Relaxed structures: P63/mmc Hf(10-11) on P4/mmm NbRu(101)

3 cells of Hf(10-11) on 4 of NbRu(101), with [2-1-1-3] along [010]; the film is strained by +3.5% and −2.1% in the plane and −0.5% along its normal. The learned potential PET-MAD placed the film on the substrate, for up to three pairs of terminations. DFT then relaxed up to 6 Å on each side of the interface, with the rest of the substrate held and the rest of the film rigid, and the same atoms of each slab alone.

The interface (Hf30Nb24Ru24), relaxed in r2SCAN+rVV10:
78
Lattice="-6.0773 0 0 -3.0387 -9.118 0 0 0 38.4" pbc="T T F"
Nb -6.076 -6.012 7.459
Nb -3.038 -6.012 7.459
Nb -6.076 -1.453 7.459
Nb -3.038 -1.453 7.459
Ru -7.59 -8.286 7.692
Ru -4.551 -8.286 7.692
Ru -4.551 -3.727 7.692
Ru -1.513 -3.727 7.692
Ru -7.598 -6.008 9.675
Ru -4.559 -6.008 9.675
Ru -4.559 -1.449 9.675
Ru -1.52 -1.449 9.675
Nb -6.075 -8.295 9.763
Nb -3.036 -8.295 9.763
Nb -6.075 -3.736 9.763
Nb -3.036 -3.736 9.763
Ru -7.597 -8.355 12.008
Ru -4.558 -8.355 12.008
Nb -6.077 -6.076 12.008
Nb -3.039 -6.076 12.008
Ru -4.558 -3.796 12.008
Ru -1.519 -3.796 12.008
Nb -6.077 -1.517 12.008
Nb -3.039 -1.517 12.008
Nb -6.079 -4.389 14.133
Nb -3.038 -4.385 14.139
Nb -6.07 -8.952 14.17
Nb -3.034 -8.95 14.155
Ru -7.595 -6.697 14.416
Ru -4.559 -6.697 14.418
Ru -4.549 -2.126 14.415
Ru -1.513 -2.132 14.427
Ru -7.581 -9.008 16.536
Ru -4.548 -8.984 16.536
Nb -6.081 -6.719 16.524
Nb -3.045 -6.698 16.506
Ru -4.568 -4.442 16.515
Ru -1.505 -4.442 16.512
Nb -6.059 -2.172 16.517
Nb -3.036 -2.153 16.539
Ru -7.653 -6.719 18.715
Ru -4.613 -6.745 18.705
Nb -3.086 -4.373 18.706
Ru -1.387 -2.106 18.686
Nb -9.051 -8.971 18.781
Nb -6.044 -8.992 18.837
Nb -6.122 -4.478 18.823
Ru -4.487 -2.119 18.762
Hf -3.333 -5.864 21.02
Hf -2.503 -2.566 21.011
Hf -4.454 -8.8 21.207
Hf -6.389 -6.411 21.182
Hf -5.506 -3.216 21.314
Hf -4.516 -0.206 21.387
Hf -1.643 -4.461 23.385
Hf -2.676 -7.467 23.48
Hf -0.652 -1.416 23.49
Hf -4.713 -5.197 23.758
Hf -3.704 -2.151 23.807
Hf -5.745 -8.22 23.855
Hf -6.962 -6.288 25.829
Hf -5.95 -3.249 25.829
Hf -4.937 -0.21 25.829
Hf -3.947 -7.076 26.238
Hf -2.934 -4.037 26.238
Hf -1.921 -0.997 26.238
Hf -6.211 -8.161 28.232
Hf -5.198 -5.122 28.232
Hf -4.185 -2.082 28.232
Hf -3.162 -8.908 28.708
Hf -2.15 -5.868 28.708
Hf -1.137 -2.829 28.708
Hf -4.535 -6.986 30.575
Hf -3.522 -3.947 30.575
Hf -2.509 -0.908 30.575
Hf -7.517 -7.739 30.948
Hf -6.504 -4.699 30.948
Hf -5.491 -1.66 30.948

The strained slab of P63/mmc Hf(10-11) alone (Hf30), relaxed in r2SCAN+rVV10:
30
Lattice="-6.0773 0 0 -3.0387 -9.118 0 0 0 23.04" pbc="T T F"
Hf -4.459 -8.688 6.589
Hf -3.446 -5.649 6.589
Hf -2.433 -2.609 6.589
Hf -6.418 -6.385 6.983
Hf -5.405 -3.345 6.983
Hf -4.393 -0.307 6.983
Hf -2.741 -7.534 8.885
Hf -1.728 -4.495 8.885
Hf -0.715 -1.455 8.885
Hf -5.756 -8.277 9.296
Hf -4.743 -5.238 9.296
Hf -3.73 -2.198 9.296
Hf -6.956 -6.337 11.314
Hf -5.943 -3.297 11.314
Hf -4.93 -0.258 11.314
Hf -3.94 -7.124 11.723
Hf -2.927 -4.085 11.723
Hf -1.914 -1.045 11.723
Hf -6.204 -8.209 13.717
Hf -5.191 -5.17 13.717
Hf -4.178 -2.13 13.717
Hf -3.155 -8.956 14.193
Hf -2.143 -5.916 14.193
Hf -1.13 -2.877 14.193
Hf -4.528 -7.034 16.06
Hf -3.515 -3.995 16.06
Hf -2.502 -0.956 16.06
Hf -7.51 -7.787 16.433
Hf -6.497 -4.747 16.433
Hf -5.484 -1.708 16.433
